Relaxed crystal structures

Al5As2PSe3 (Pmm2), relaxed in r2SCAN:
{"group": "Pmm2", "cell": {"a": 3.923, "b": 11.793, "c": 5.609}, "sites": [["Al", "1a", 0, 0, 0], ["Al", "2g", 0, 0.3412, 0.0043], ["Al", "2h", 0.5, 0.1637, 0.5115], ["As", "2g", 0, 0.1695, 0.2539], ["P", "1c", 0.5, 0, 0.7572], ["Se", "1b", 0, 0.5, 0.2478], ["Se", "2h", 0.5, 0.3379, 0.7401]]}

BeGeAsP (Cc), relaxed in r2SCAN:
{"group": "Cc", "cell": {"a": 7.485, "b": 7.485, "c": 6.491, "beta": 125.17}, "sites": [["Be", "4a", 0, 0.1336, 0], ["Ge", "4a", 0.0134, 0.3802, 0.5], ["As", "4a", 0.1179, 0.1106, 0.7502], ["P", "4a", 0.1448, 0.3625, 0.2499]]}

GaAlAsP (Cc), relaxed in r2SCAN:
{"group": "Cc", "cell": {"a": 7.879, "b": 7.874, "c": 6.818, "beta": 125.31}, "sites": [["Al", "4a", 0, 0.1309, 0], ["Ga", "4a", 0.0116, 0.3808, 0.5], ["As", "4a", 0.1308, 0.1251, 0.7501], ["P", "4a", 0.1306, 0.375, 0.2501]]}
